Relaxed structures: AgIn with Cu on 4 of 10 Ag sites and Ga on 3 of 10 In sites

The cell and atoms relaxed within their starting symmetry. The learned potential PET-MAD chose the sites of any additives.

The crystal (Ag6Cu4Ga3In7), relaxed in r2SCAN:
20
Lattice="7.2407 0.2712 0.1791 -2.5851 6.7788 0.816 -1.2492 0.1872 7.4699" pbc="T T T"
Ag 6.924 0.847 0.681
In 4.049 3.81 0.872
In -0.626 5.322 1.34
In 4.56 0.62 2.251
In 1.488 1.112 2.522
Ag -0.97 2.749 2.62
Ag 1.755 4.168 2.789
Ag 4.368 5.423 3.342
Ga 3.784 2.92 4.091
Cu 3.022 0.483 4.63
In -0.197 4.693 4.743
Cu 1.395 2.356 4.968
Ag -1.192 1.752 5.311
In 2.674 5.876 5.703
Ga -1.911 6.596 6.121
Cu 4.743 4.349 6.265
Ga 3.602 2.06 6.581
Cu 1.426 1.205 7.336
In -0.166 3.328 7.509
Ag 0.919 6.155 7.984
